Relaxed structures: Pnnm OsAs2(010) on P-4m2 Si3Ge(210) [diamond structure (310)]

3 cells of OsAs2(010) on 1 of Si3Ge(210), with [100] along [001]; the film is strained by +1.6% and −4.8% in the plane and +0.3% along its normal. The learned potential PET-MAD placed the film on the substrate, for up to three pairs of terminations. DFT then relaxed up to 6 Å on each side of the interface, with the rest of the substrate held and the rest of the film rigid, and the same atoms of each slab alone.

The interface (48 As, 13 Ge, 6 H, 24 Os and 39 Si atoms), relaxed in r2SCAN+rVV10:
130
Lattice="5.496 0 0 0 8.6493 0 0 0 61.44" pbc="T T F"
H 2.479 3.709 6.822
H 4.026 5.462 7.254
H 0.542 6.645 7.708
H 1.049 2.549 7.792
H 4.925 0.759 7.903
Si 2.993 4.6 7.891
H 3.539 8.232 8.593
Ge 0.106 1.829 8.746
Si 1.391 6.06 8.787
Si 4.093 3.449 9.62
Si 2.689 7.753 9.715
Si 1.395 0.883 10.507
Ge 0 5.164 10.5
Si 2.749 2.6 11.36
Si 4.098 6.901 11.382
Ge 5.485 0.002 12.228
Si 1.411 4.33 12.233
Si 4.085 1.734 13.095
Si 2.752 6.053 13.108
Ge 0 3.46 13.962
Si 1.401 7.784 13.962
Si 2.748 0.865 14.827
Si 4.095 5.19 14.827
Si 1.401 2.595 15.692
Ge 0 6.919 15.692
Si 4.095 0 16.557
Si 2.748 4.325 16.557
Ge 0 1.73 17.422
Si 1.401 6.054 17.422
Si 4.095 3.46 18.287
Si 2.748 7.784 18.287
Si 1.401 0.865 19.151
Ge 0 5.19 19.151
Si 2.748 2.595 20.017
Si 4.095 6.919 20.017
Ge 0 0 20.881
Si 1.401 4.325 20.881
Si 4.095 1.73 21.746
Si 2.748 6.054 21.746
Ge 0 3.46 22.611
Si 1.401 7.784 22.611
Si 2.748 0.865 23.476
Si 4.095 5.19 23.476
Si 1.401 2.595 24.341
Ge 0 6.919 24.341
Si 2.698 4.361 25.151
Si 4.109 8.627 25.198
Ge 5.49 1.712 26.084
Si 1.367 6.022 26.167
Si 4.026 3.49 26.825
Si 2.83 7.711 26.957
Si 1.505 0.793 27.726
Ge 5.417 5.071 27.933
Si 2.688 2.649 28.516
Si 4.216 6.977 28.778
Ge 0.352 8.534 29.59
Si 4.65 1.97 29.664
Si 0.959 3.835 29.809
As 3.119 6.724 30.987
As 3.33 3.858 31.247
As 3.239 1.089 31.365
Os 1.417 5.24 31.921
Os 1.404 8.221 31.89
Os 1.365 2.463 32.104
As 5.056 6.734 32.663
As 5.104 0.959 32.917
As 5.072 3.893 32.927
As 2.303 5.311 34.217
As 2.312 8.17 34.214
As 2.295 2.417 34.315
Os 4.124 6.739 35.049
Os 4.14 0.954 35.125
Os 4.124 3.867 35.132
As 0.458 5.303 35.918
As 0.465 8.158 35.911
As 0.429 2.413 35.961
As 3.201 0.976 37.365
As 3.201 3.859 37.365
As 3.201 6.742 37.365
Os 1.373 2.397 38.2
Os 1.373 5.28 38.2
Os 1.373 8.164 38.2
As 5.043 0.948 39.028
As 5.043 3.831 39.028
As 5.043 6.714 39.028
As 2.297 2.39 40.475
As 2.297 5.273 40.475
As 2.297 8.156 40.475
Os 4.124 0.953 41.304
Os 4.124 3.836 41.304
Os 4.124 6.72 41.304
As 0.456 2.413 42.138
As 0.456 5.296 42.138
As 0.456 8.179 42.138
As 3.201 0.976 43.58
As 3.201 3.859 43.58
As 3.201 6.742 43.58
Os 1.373 2.397 44.414
Os 1.373 5.28 44.414
Os 1.373 8.164 44.414
As 5.043 0.948 45.243
As 5.043 3.831 45.243
As 5.043 6.714 45.243
As 2.297 2.39 46.689
As 2.297 5.273 46.689
As 2.297 8.156 46.689
Os 4.124 0.953 47.518
Os 4.124 3.836 47.518
Os 4.124 6.72 47.518
As 0.456 2.413 48.352
As 0.456 5.296 48.352
As 0.456 8.179 48.352
As 3.184 0.963 49.778
As 3.184 3.846 49.778
As 3.184 6.729 49.778
Os 1.382 2.404 50.616
Os 1.382 5.287 50.616
Os 1.382 8.17 50.616
As 5.04 0.963 51.431
As 5.04 3.846 51.431
As 5.04 6.729 51.431
As 2.321 2.403 52.924
As 2.321 5.286 52.924
As 2.321 8.169 52.924
Os 4.193 0.961 53.599
Os 4.193 3.844 53.599
Os 4.193 6.727 53.599
As 0.42 2.405 54.641
As 0.42 5.288 54.641
As 0.42 8.172 54.641

The strained slab of Pnnm OsAs2(010) alone (48 As and 24 Os atoms), relaxed in r2SCAN+rVV10:
72
Lattice="5.496 0 0 0 8.6493 0 0 0 38.4" pbc="T T F"
As 3.228 0.758 7.407
As 3.228 3.642 7.407
As 3.228 6.525 7.407
Os 1.494 2.2 8.465
Os 1.494 5.083 8.465
Os 1.494 7.966 8.465
As 5.089 0.758 9.129
As 5.089 3.642 9.129
As 5.089 6.525 9.129
As 2.354 2.2 10.623
As 2.354 5.083 10.623
As 2.354 7.966 10.623
Os 4.174 0.759 11.44
Os 4.174 3.642 11.44
Os 4.174 6.526 11.441
As 0.485 2.199 12.276
As 0.485 5.082 12.276
As 0.485 7.965 12.276
As 3.251 0.77 13.707
As 3.251 3.653 13.707
As 3.251 6.536 13.707
Os 1.423 2.191 14.542
Os 1.423 5.074 14.542
Os 1.423 7.957 14.542
As 5.093 0.741 15.37
As 5.093 3.624 15.37
As 5.093 6.508 15.37
As 2.347 2.183 16.817
As 2.347 5.066 16.817
As 2.347 7.95 16.817
Os 4.174 0.747 17.646
Os 4.174 3.63 17.646
Os 4.174 6.513 17.646
As 0.506 2.206 18.48
As 0.506 5.089 18.48
As 0.506 7.973 18.48
As 3.251 0.77 19.922
As 3.251 3.653 19.922
As 3.251 6.536 19.922
Os 1.423 2.191 20.756
Os 1.423 5.074 20.756
Os 1.423 7.957 20.756
As 5.093 0.741 21.584
As 5.093 3.624 21.584
As 5.093 6.508 21.584
As 2.347 2.183 23.031
As 2.347 5.066 23.031
As 2.347 7.95 23.031
Os 4.174 0.747 23.86
Os 4.174 3.63 23.86
Os 4.174 6.513 23.86
As 0.506 2.206 24.694
As 0.506 5.089 24.694
As 0.506 7.973 24.694
As 3.234 0.757 26.12
As 3.234 3.64 26.12
As 3.234 6.523 26.12
Os 1.432 2.197 26.958
Os 1.432 5.08 26.958
Os 1.432 7.964 26.958
As 5.09 0.757 27.773
As 5.09 3.64 27.773
As 5.09 6.523 27.773
As 2.372 2.197 29.265
As 2.372 5.08 29.265
As 2.372 7.963 29.265
Os 4.243 0.755 29.941
Os 4.243 3.638 29.941
Os 4.243 6.521 29.941
As 0.471 2.199 30.983
As 0.471 5.082 30.983
As 0.471 7.965 30.983
